Relaxed crystal structures

BeAlF5 (I-4), relaxed in r2SCAN:
{"group": "I-4", "cell": {"a": 6.111, "c": 3.66}, "sites": [["Al", "2a", 0, 0, 0], ["Be", "2c", 0, 0.5, 0.25], ["F", "2b", 0, 0, 0.5], ["F", "8g", 0.0421, 0.2911, 0.0176]]}

Be(BF4)F (P212121), relaxed in r2SCAN:
{"group": "P2_12_12_1", "cell": {"a": 8.781, "b": 8.907, "c": 4.847}, "sites": [["Be", "4a", 0.2305, 0.0934, -0.0294], ["B", "4a", 0.508, 0.212, 0.8141], ["F", "4a", 0.2808, 0.0274, 0.2479], ["F", "4a", 0.3428, 0.2219, 0.8769], ["F", "4a", 0.0699, 0.1689, 0.007], ["F", "4a", 0.5588, 0.0774, 0.8982], ["F", "4a", 0.5311, 0.2483, 0.5489]]}

Be(BF4)F (P212121), relaxed in r2SCAN:
{"group": "P2_12_12_1", "cell": {"a": 4.856, "b": 7.282, "c": 9.077}, "sites": [["Be", "4a", 0.1667, 0.143, 0.4629], ["B", "4a", 0.1732, 0.8328, 0.6648], ["F", "4a", 0.0989, 0.342, 0.8096], ["F", "4a", 0.1218, 0.7048, 0.993], ["F", "4a", 0.1783, 0.093, 0.2944], ["F", "4a", 0.2229, 0.3321, 0.1301], ["F", "4a", 0.2457, 0.0346, 0.05]]}

Be(BF4)F (P-62c), relaxed in r2SCAN:
{"group": "P-62c", "cell": {"a": 9.566, "c": 9.505}, "sites": [["Be", "6h", 0.6246, 0.1472, 0.25], ["B", "6g", 0.4804, 0, 0], ["F", "6h", 0.7047, 0.4999, 0.25], ["F", "12i", 0.5996, 0.0419, 0.1154], ["F", "12i", 0.4738, 0.1316, 0.9624]]}

Be(BF4)F (P63mc), relaxed in r2SCAN:
{"group": "P6_3mc", "cell": {"a": 13.135, "c": 4.917}, "sites": [["Be", "6c", 0.4628, 0.5372, 0], ["B", "6c", 0.2216, 0.7784, 0.1274], ["F", "6c", 0.4879, 0.5121, 0.288], ["F", "6c", 0.2551, 0.7449, 0.3525], ["F", "6c", 0.1636, 0.8364, 0.1562], ["F", "12d", 0.5211, 0.6733, 0.952]]}

Be(BF4)F (P31c), relaxed in r2SCAN:
{"group": "P31c", "cell": {"a": 12.207, "c": 5.025}, "sites": [["Be", "6c", 0.0718, 0.4979, 0], ["B", "6c", 0.1815, 0.7444, 0.1746], ["F", "6c", 0.0128, 0.4369, 0.7343], ["F", "6c", 0.0961, 0.6382, 0.9986], ["F", "6c", 0.1475, 0.8321, 0.1756], ["F", "6c", 0.19, 0.6954, 0.409], ["F", "6c", 0.206, 0.5105, 0.0311]]}

SrAlF5 (P212121), relaxed in r2SCAN:
{"group": "P2_12_12_1", "cell": {"a": 13.201, "b": 5.341, "c": 4.856}, "sites": [["Sr", "4a", 0.4061, 0.596, 0.5136], ["Al", "4a", 0.3383, 0.1029, 0.9432], ["F", "4a", 0.242, 0.0971, 0.216], ["F", "4a", 0.4315, 0.1047, 0.6718], ["F", "4a", 0.4225, 0.2922, 0.1397], ["F", "4a", 0.2768, 0.3698, 0.8071], ["F", "4a", 0.3961, 0.8263, 0.0672]]}

Be(BF4)F (Pnma), relaxed in r2SCAN:
{"group": "Pnma", "cell": {"a": 5.034, "b": 4.848, "c": 12.46}, "sites": [["Be", "4c", 0.1214, 0.25, 0.1834], ["B", "4c", 0.1885, 0.25, 0.5858], ["F", "4c", 0.1306, 0.25, 0.4805], ["F", "4c", 0.3514, 0.25, 0.2619], ["F", "4c", 0.4846, 0.25, 0.8442], ["F", "8d", 0.1356, 0.5133, 0.108]]}

Be(BF4)F (Cmc21), relaxed in r2SCAN:
{"group": "Cmc2_1", "cell": {"a": 4.823, "b": 14.715, "c": 4.957}, "sites": [["Be", "4a", 0, 0.0558, 0.1214], ["B", "4a", 0, 0.6328, 0.339], ["F", "4a", 0, 0.9807, 0.3333], ["F", "4a", 0, 0.7186, 0.4267], ["F", "4a", 0, 0.5666, 0.5286], ["F", "8b", 0.2618, 0.1192, 0.1571]]}
